Relaxed structures: Fm-3m SrO(100) on P63/mmc GaS(0001)

5 cells of SrO(100) on 6 of GaS(0001), with [011] along [11-20]; the film is strained by +2.1% and −1.7% in the plane and +0.1% along its normal. The learned potential PET-MAD placed the film on the substrate, for up to three pairs of terminations. DFT then relaxed up to 6 Å on each side of the interface, with the rest of the substrate held and the rest of the film rigid, and the same atoms of each slab alone.

The strained slab of Fm-3m SrO(100) alone (35 O and 35 Sr atoms), relaxed in r2SCAN+rVV10:
70
Lattice="3.5784 0 0 0 18.5939 0 0 0 28.8" pbc="T T F"
Sr 1.173 2.78 6.718
Sr 1.173 6.499 6.718
Sr 1.173 10.218 6.718
Sr 1.173 13.936 6.718
Sr 1.173 17.655 6.718
O 2.962 0.919 6.776
O 2.962 4.638 6.776
O 2.962 8.356 6.776
O 2.962 12.075 6.776
O 2.962 15.794 6.776
O 1.173 2.78 9.233
O 1.173 6.499 9.233
O 1.173 10.218 9.233
O 1.173 13.936 9.233
O 1.173 17.655 9.233
Sr 2.963 0.921 9.258
Sr 2.963 4.639 9.258
Sr 2.963 8.358 9.258
Sr 2.963 12.077 9.258
Sr 2.963 15.796 9.258
O 2.963 0.921 11.824
Sr 1.174 2.78 11.824
O 2.963 4.64 11.824
Sr 1.174 6.499 11.824
O 2.963 8.358 11.824
Sr 1.174 10.218 11.824
O 2.963 12.077 11.824
Sr 1.174 13.937 11.824
O 2.963 15.796 11.824
Sr 1.174 17.655 11.824
Sr 2.963 0.921 14.4
O 1.174 2.78 14.4
Sr 2.963 4.64 14.4
O 1.174 6.499 14.4
Sr 2.963 8.358 14.4
O 1.174 10.218 14.4
Sr 2.963 12.077 14.4
O 1.174 13.937 14.4
Sr 2.963 15.796 14.4
O 1.174 17.655 14.4
O 2.963 0.921 16.977
Sr 1.174 2.78 16.977
O 2.963 4.64 16.977
Sr 1.174 6.499 16.977
O 2.963 8.358 16.977
Sr 1.174 10.218 16.977
O 2.963 12.077 16.977
Sr 1.174 13.937 16.977
O 2.963 15.796 16.977
Sr 1.174 17.655 16.977
Sr 2.964 0.923 19.553
O 1.172 2.781 19.552
Sr 2.964 4.641 19.553
O 1.172 6.5 19.552
Sr 2.964 8.36 19.553
O 1.172 10.218 19.552
Sr 2.964 12.079 19.553
O 1.172 13.937 19.552
Sr 2.964 15.798 19.553
O 1.172 17.656 19.552
O 2.962 0.916 22.028
O 2.962 4.635 22.028
O 2.962 8.354 22.028
O 2.962 12.072 22.028
O 2.962 15.791 22.028
Sr 1.173 2.78 22.098
Sr 1.173 6.499 22.098
Sr 1.173 10.218 22.098
Sr 1.173 13.936 22.098
Sr 1.173 17.655 22.098
